Relaxed structures from a DFT study of a C dangling bond (backed by three Si) near the interface of SiO2 on the polar faces of 4H-SiC

They can include metastable forms and reference structures, such as a clean host or a free molecule. Learned potentials proposed many of the starting structures, and made any amorphous part.

A periodic cell (C182H15O126Si240, net moment 1 μB), relaxed in HSE06:
563
Lattice="10.6704 11.089 0 -11.524 11.089 0 -0.8096 0.6209 25.9901" pbc="T T T"
C 4.054 4.632 0.512
C 3.63 15.722 0.514
C 3.165 7.624 0.639
C 2.738 18.713 0.639
C 0.967 5.3 0.734
C -4.944 6.862 0.714
C 6.151 6.869 0.717
C -2.826 9.031 0.713
C 8.27 9.032 0.714
C -3.566 12.136 0.744
C 7.535 12.136 0.745
C -6.594 12.718 0.656
C 4.507 12.722 0.659
C 0.54 16.389 0.732
C 1.885 2.381 0.774
C -1.084 3.052 0.804
C -1.915 6.067 0.816
C 0.18 8.29 0.817
C -5.795 9.815 0.792
C 5.302 9.819 0.793
C -8.782 10.56 0.773
C 2.316 10.561 0.771
C -0.676 11.204 0.78
C 10.422 11.203 0.781
C 1.458 13.47 0.773
C -1.513 14.141 0.799
C 6.603 14.979 0.791
C -2.34 17.162 0.81
C -0.246 19.38 0.817
C -4.507 14.983 0.942
Si 2.747 5.852 1.181
Si -7.898 13.986 1.244
Si 3.199 13.986 1.243
Si 2.322 16.94 1.181
Si -6.224 8.085 1.342
Si 4.871 8.09 1.344
Si -4.066 10.325 1.281
Si 7.031 10.327 1.283
Si -5.807 16.232 1.301
Si 5.306 16.218 1.304
Si 0.605 3.579 1.399
Si -2.362 4.32 1.402
Si -0.229 6.585 1.447
Si -3.246 7.321 1.358
Si 1.892 8.819 1.355
Si -1.118 9.501 1.388
Si -7.067 11.04 1.372
Si 4.031 11.044 1.372
Si -10.067 11.75 1.394
Si 1.03 11.751 1.393
Si -4.937 13.249 1.364
Si 6.168 13.265 1.363
Si 0.178 14.668 1.395
Si -2.777 15.415 1.393
Si -0.654 17.675 1.446
Si -3.673 18.412 1.359
Si 1.466 19.907 1.355
Si -1.545 20.589 1.389
Si -1.895 12.455 1.508
Si 9.204 12.454 1.512
C 2.747 5.843 3.132
C 2.322 16.931 3.132
C -3.224 7.319 3.24
C -6.222 8.072 3.224
C 4.873 8.075 3.226
C 1.903 8.806 3.241
C -4.066 10.312 3.199
C 7.032 10.313 3.2
C -7.065 11.034 3.25
C 4.032 11.037 3.25
C 6.165 13.24 3.247
C -7.905 13.987 3.17
C 3.192 13.987 3.169
C -5.804 16.205 3.21
C 5.298 16.2 3.203
C -3.65 18.409 3.24
C 1.476 19.894 3.241
C 0.618 3.609 3.274
C -2.364 4.357 3.272
C -0.224 6.572 3.298
C -1.1 9.522 3.267
C -10.057 11.757 3.271
C 1.04 11.757 3.27
C -1.925 12.477 3.34
C 9.173 12.477 3.344
C -4.936 13.234 3.255
C 0.191 14.697 3.271
C -2.786 15.449 3.274
C -0.649 17.661 3.298
C -1.527 20.61 3.268
Si 2.34 4.126 3.828
Si 4.441 6.345 3.832
Si -4.508 8.571 3.84
Si 6.589 8.572 3.841
Si -6.218 14.476 3.85
Si 4.88 14.476 3.849
Si 1.913 15.214 3.826
Si 4.019 17.43 3.828
Si 0.209 1.895 3.929
Si -0.654 4.844 3.898
Si -3.662 5.595 3.859
Si 1.494 7.072 3.857
Si -1.519 7.804 3.894
Si -7.494 9.306 3.872
Si 3.603 9.309 3.872
Si 0.616 10.026 3.886
Si -2.375 10.751 3.905
Si 8.723 10.75 3.906
Si -5.357 11.513 3.872
Si 5.742 11.518 3.868
Si -8.341 12.268 3.863
Si 2.756 12.269 3.863
Si -0.219 12.984 3.927
Si -3.229 13.723 3.894
Si 7.869 13.722 3.897
Si -1.077 15.934 3.9
Si -4.09 16.685 3.858
Si 1.069 18.161 3.857
Si -1.945 18.893 3.894
Si 0.189 21.115 3.887
C 2.342 4.126 5.737
C -3.658 5.596 5.749
C 4.45 6.345 5.733
C -4.51 8.566 5.738
C 6.587 8.566 5.738
C -6.214 14.47 5.748
C 4.884 14.47 5.747
C 1.915 15.214 5.736
C -4.085 16.685 5.748
C 4.024 17.432 5.731
C 0.199 1.897 5.8
C -0.656 4.849 5.775
C 1.492 7.074 5.75
C -1.515 7.808 5.774
C -7.492 9.304 5.764
C 3.605 9.305 5.764
C 0.619 10.03 5.778
C -2.376 10.755 5.783
C 8.722 10.754 5.784
C -5.357 11.504 5.76
C 5.741 11.506 5.758
C -8.342 12.262 5.764
C 2.755 12.262 5.763
C -0.228 12.986 5.799
C -3.23 13.722 5.773
C 7.868 13.721 5.775
C -1.082 15.939 5.775
C 1.066 18.162 5.75
C -1.941 18.896 5.774
C 0.193 21.118 5.779
Si 0.639 3.629 6.383
Si -2.372 4.361 6.375
Si 2.76 5.844 6.386
Si -0.218 6.579 6.372
Si -3.235 7.328 6.364
Si -6.214 8.067 6.372
Si 4.882 8.068 6.373
Si 1.906 8.798 6.391
Si -1.089 9.532 6.401
Si -4.084 10.277 6.399
Si 7.013 10.277 6.398
Si -7.063 11.026 6.394
Si 4.035 11.027 6.393
Si -10.043 11.757 6.406
Si 1.053 11.757 6.405
Si -1.947 12.484 6.387
Si 9.15 12.484 6.388
Si -4.941 13.226 6.379
Si 6.157 13.226 6.38
Si -7.913 13.982 6.389
Si 3.185 13.982 6.389
Si 0.213 14.717 6.383
Si -2.798 15.45 6.374
Si -5.797 16.201 6.362
Si 5.3 16.2 6.362
Si 2.335 16.933 6.384
Si -0.644 17.668 6.373
Si -3.662 18.417 6.364
Si 1.479 19.887 6.392
Si -1.515 20.62 6.401
C -0.212 6.583 8.246
C -3.237 7.334 8.237
C -2.794 15.447 8.25
C -5.799 16.202 8.243
C 5.298 16.202 8.243
C -0.639 17.672 8.247
C -3.663 18.423 8.237
C 0.644 3.629 8.259
C -2.367 4.358 8.251
C 2.758 5.843 8.281
C -6.212 8.065 8.265
C 4.885 8.066 8.266
C -9.191 8.798 8.28
C 1.906 8.798 8.28
C -1.087 9.536 8.283
C -4.084 10.28 8.288
C 7.013 10.281 8.288
C -7.064 11.022 8.288
C 4.034 11.022 8.287
C -10.045 11.76 8.294
C 1.052 11.76 8.293
C -1.948 12.481 8.257
C 9.149 12.481 8.258
C -4.944 13.216 8.26
C 6.153 13.216 8.26
C -7.911 13.975 8.286
C 3.186 13.975 8.286
C 0.218 14.718 8.258
C 2.332 16.931 8.28
C -1.513 20.625 8.283
Si -1.057 3.106 8.849
Si -1.935 6.116 8.824
Si -1.484 14.195 8.848
Si -4.533 14.948 8.834
Si 6.564 14.947 8.835
Si -2.362 17.205 8.823
Si 1.052 5.347 8.911
Si -4.934 6.832 8.888
Si -7.909 7.566 8.916
Si 3.188 7.567 8.916
Si 0.198 8.302 8.901
Si -2.801 9.047 8.903
Si -5.789 9.785 8.922
Si 5.308 9.785 8.922
Si -8.766 10.523 8.916
Si 2.331 10.524 8.916
Si -11.762 11.267 8.908
Si -0.665 11.267 8.908
Si -3.65 12.008 8.916
Si 7.447 12.008 8.916
Si -6.642 12.741 8.94
Si 4.455 12.742 8.94
Si -9.614 13.491 8.925
Si 1.483 13.491 8.925
Si -7.491 15.698 8.917
Si 3.606 15.698 8.917
Si 0.626 16.436 8.911
Si -5.361 17.921 8.888
Si -0.229 19.391 8.901
Si -3.228 20.136 8.903
C -1.044 3.093 10.707
C -1.935 6.121 10.67
C -1.471 14.182 10.707
C -4.541 14.937 10.683
C 6.556 14.937 10.683
C -2.362 17.21 10.67
C 1.052 5.342 10.818
C -4.932 6.831 10.782
C -7.904 7.568 10.819
C 3.193 7.568 10.82
C 0.194 8.295 10.789
C -2.802 9.045 10.795
C -5.788 9.784 10.824
C 5.309 9.784 10.824
C -8.77 10.524 10.802
C 2.328 10.525 10.802
C -11.766 11.275 10.797
C -0.668 11.275 10.797
C -3.646 12.012 10.823
C 7.451 12.012 10.824
C -9.616 13.499 10.828
C 1.481 13.499 10.828
C -7.486 15.698 10.822
C 3.611 15.698 10.821
C 0.625 16.431 10.818
C -5.359 17.92 10.782
C -0.233 19.384 10.789
C -3.229 20.135 10.795
C -6.645 12.74 10.867
C 4.453 12.74 10.867
Si -2.365 4.354 11.088
Si -2.792 15.443 11.088
Si -5.326 5.093 11.385
Si -0.258 6.561 11.394
Si -3.216 7.299 11.384
Si -9.201 8.799 11.416
Si 1.896 8.799 11.416
Si -1.084 9.543 11.392
Si -4.078 10.28 11.437
Si 7.019 10.281 11.438
Si -10.053 11.765 11.406
Si 1.045 11.765 11.406
Si -4.919 13.254 11.448
Si 6.178 13.254 11.449
Si -5.753 16.182 11.385
Si -0.685 17.65 11.394
Si -3.642 18.388 11.384
Si -1.511 20.632 11.393
Si -1.511 1.426 11.452
Si 0.603 3.622 11.455
Si 2.764 5.844 11.451
Si -6.197 8.06 11.462
Si 4.901 8.061 11.462
Si -7.076 10.998 11.479
Si 4.021 10.999 11.479
Si -1.937 12.515 11.451
Si -7.924 13.991 11.499
Si 3.174 13.991 11.499
Si 0.176 14.711 11.455
Si 2.337 16.933 11.451
C -2.358 4.337 12.811
C -2.785 15.426 12.81
C -5.28 5.081 13.263
C -0.286 6.531 13.293
C -3.197 7.268 13.278
C -9.22 8.796 13.289
C 1.877 8.796 13.29
C -1.081 9.557 13.26
C -4.078 10.28 13.324
C 7.019 10.28 13.325
C -10.049 11.767 13.261
C 1.049 11.767 13.261
C -5.707 16.17 13.263
C -0.713 17.62 13.293
C -3.624 18.357 13.278
C -1.508 20.646 13.26
C -1.515 1.452 13.426
C 0.563 3.626 13.406
C 2.784 5.858 13.354
C -6.178 8.055 13.402
C 4.919 8.055 13.402
C -7.078 10.98 13.4
C 4.019 10.98 13.402
C -1.942 12.541 13.426
C -4.904 13.267 13.378
C 6.194 13.267 13.378
C 0.136 14.715 13.406
C 2.357 16.947 13.354
C -7.942 14.011 13.459
C 3.155 14.011 13.459
Si -0.905 4.792 13.839
Si -3.46 5.436 13.786
Si -1.502 7.813 13.84
Si -1.331 15.881 13.839
Si -3.886 16.525 13.786
Si -1.929 18.902 13.84
Si -2.742 2.881 13.869
Si -6.542 6.298 13.916
Si 4.555 6.298 13.917
Si 1.42 7.071 13.89
Si -10.48 10.046 13.879
Si 0.617 10.046 13.879
Si -2.369 10.774 13.924
Si 8.728 10.774 13.925
Si -3.169 13.97 13.869
Si 0.993 18.16 13.89
Si 0.224 1.873 13.989
Si 2.245 4.197 14.038
Si -4.433 8.526 13.955
Si 6.664 8.526 13.955
Si -7.543 9.214 14.029
Si 3.555 9.215 14.03
Si -5.355 11.519 13.962
Si 5.742 11.519 13.963
Si -8.364 12.236 13.958
Si 2.733 12.236 13.959
Si -0.203 12.962 13.989
Si -6.176 14.504 13.956
Si 4.921 14.504 13.956
Si 1.818 15.286 14.038
C -2.378 4.406 15.127
C -2.805 15.495 15.126
H 1.26 7.142 15.338
H 0.833 18.231 15.337
O -6.304 6.161 15.544
O 4.793 6.161 15.544
O -1.558 7.942 15.469
O -10.428 10.213 15.523
O 0.668 10.213 15.523
O -1.985 19.031 15.47
O 0.426 1.656 15.649
O -4.104 8.56 15.585
O 6.992 8.56 15.585
O -7.774 8.938 15.646
O 3.324 8.938 15.647
O -2.362 10.511 15.554
O 8.735 10.511 15.554
O -5.461 11.536 15.578
O 5.639 11.536 15.579
O -8.574 12.116 15.587
O 2.523 12.116 15.588
O -0.002 12.745 15.648
O -6.012 14.719 15.585
O 5.085 14.719 15.585
O 1.989 4.486 15.654
O 1.562 15.574 15.653
Si -2.609 9.001 16.119
Si -3.036 20.09 16.119
H -2.396 4.447 16.212
Si -9.997 11.631 16.213
Si 1.099 11.631 16.213
H -2.822 15.536 16.211
Si -6.341 16.003 16.512
Si 4.756 16.003 16.512
H -0.703 1.766 17.086
Si 2.398 5.136 17.089
O 2.441 6.751 17.084
Si -8.025 8.246 17.106
Si 3.073 8.247 17.108
Si -5.308 11.84 17.142
Si 5.79 11.842 17.143
H -1.131 12.857 17.083
Si 1.97 16.225 17.088
O 2.013 17.839 17.082
O -4.077 12.864 17.325
O 7.021 12.865 17.328
O -7.648 15.66 17.396
O 3.449 15.661 17.397
O -4.83 5.277 17.647
O -5.258 16.366 17.648
O -2.346 8.943 17.686
O -6.641 12.551 17.741
O 4.457 12.556 17.738
O -2.774 20.033 17.686
O -6.569 8.189 17.79
O 4.528 8.192 17.793
O -9.876 11.491 17.813
O 1.219 11.491 17.814
O -1.082 1.549 17.946
O -5.035 10.407 17.858
O 6.06 10.41 17.861
O -1.51 12.64 17.944
O -9.021 9.096 18.057
O 2.075 9.096 18.058
O 1.508 4.593 18.325
O 1.079 15.682 18.323
Si -2.92 13.248 18.384
Si 8.18 13.248 18.386
O -2.383 3.781 18.509
O -2.814 14.869 18.508
Si -5.525 9.07 18.634
Si 5.572 9.073 18.638
O -2.151 6.48 18.709
O -2.581 17.57 18.708
Si -2.71 7.987 18.93
Si -9.621 10.319 18.932
Si 1.475 10.32 18.933
Si -3.139 19.077 18.931
O -4.321 8.073 19.035
O -4.749 19.165 19.038
Si -6.976 13.307 19.138
Si 4.121 13.31 19.136
Si -5.224 5.04 19.242
Si -5.653 16.126 19.242
O -8.535 13.698 19.273
O 2.56 13.698 19.271
O -6.046 14.574 19.409
O 5.049 14.577 19.41
Si -2.405 5.074 19.485
Si -2.836 16.163 19.483
Si 1.886 3.717 19.648
Si 1.457 14.804 19.646
H -6.272 5.94 19.713
O 0.069 10.019 19.657
H -6.703 17.024 19.713
O -0.358 21.109 19.654
O -3.348 12.55 19.78
O 7.75 12.554 19.783
O -6.236 9.557 19.984
O 4.861 9.559 19.989
O -3.882 5.229 20.127
O -4.311 16.319 20.127
O 0.531 3.015 20.187
O -8.586 10.658 20.152
O 2.511 10.661 20.152
O 0.101 14.102 20.183
O -2.052 8.596 20.258
O -6.568 12.253 20.282
O 4.531 12.256 20.279
O -2.478 19.686 20.258
O -1.316 4.852 20.649
O -1.745 15.94 20.645
Si -7.039 10.765 20.665
Si 4.058 10.77 20.666
Si -1.007 9.687 20.814
Si -1.433 20.778 20.813
O 2.441 4.661 20.873
O 2.009 15.747 20.871
Si -0.509 3.602 21.293
O -1.849 10.975 21.311
O 9.249 10.977 21.31
Si -2.848 12.253 21.279
Si 8.252 12.255 21.281
Si -0.941 14.688 21.288
O -1.546 2.459 21.737
O -1.977 13.547 21.734
O 1.061 6.697 21.767
O 0.634 17.787 21.762
O -0.241 9.008 22.07
O -0.664 20.1 22.067
Si 1.667 5.247 22.178
O -6.574 10.677 22.215
O 4.52 10.689 22.217
O -4.173 12.026 22.204
O 6.928 12.029 22.208
Si 1.232 16.334 22.173
O 0.424 4.219 22.487
O -0.011 15.307 22.482
Si 0.197 7.631 22.766
Si -0.227 18.723 22.762
Si -5.471 11.527 23.061
Si 5.627 11.532 23.064
O -1.121 6.786 23.223
O -1.544 17.878 23.219
O 2.554 5.502 23.508
O 2.11 16.582 23.51
O -6.305 12.651 23.837
O 4.802 12.661 23.843
O 0.721 19.008 24.049
O -2.265 4.461 24.13
O 1.145 7.917 24.052
O -2.695 15.56 24.128
O -7.412 14.782 24.236
O 3.693 14.789 24.244
O -1.341 2.033 24.341
O -6.024 5.996 24.328
O -7.165 8.186 24.289
O -4.424 8.249 24.305
O 3.931 8.172 24.287
O -4.927 10.655 24.296
O 6.165 10.652 24.295
O -1.794 13.121 24.341
O -4.851 19.337 24.308
O -8.719 10.117 24.353
O 2.375 10.113 24.352
O -2.384 10.376 24.362
O -11.1 11.249 24.355
O -0.003 11.266 24.352
O -8.898 12.669 24.385
O 2.207 12.668 24.383
O -6.43 17.071 24.352
O -2.815 21.468 24.361
Si -1.505 5.876 24.493
Si -1.929 16.97 24.49
Si -7.832 16.258 24.619
Si 3.251 16.263 24.617
Si -5.783 7.516 24.839
Si 5.318 7.511 24.842
Si -8.66 8.563 24.78
Si 2.438 8.559 24.779
Si -3.783 9.676 24.849
Si -7.443 13.289 24.76
Si 3.657 13.292 24.764
Si 7.311 9.676 24.85
Si -9.601 11.323 24.922
Si 1.498 11.323 24.92
Si -1.47 11.635 24.908
Si 9.63 11.63 24.91
Si -2.3 3.122 25.072
Si -2.749 14.221 25.067
O -0.099 5.665 25.314
O -0.524 16.754 25.312
O -2.541 6.764 25.374
O 7.021 13.233 25.361
O -4.106 13.257 25.361
O -2.953 17.873 25.372
H 0.993 3.01 25.67
H -0.649 8.866 25.713
H -6.634 10.447 25.69
H 4.463 10.449 25.691
H 0.567 14.098 25.669
H 5.824 15.587 25.687
H -1.075 19.955 25.713
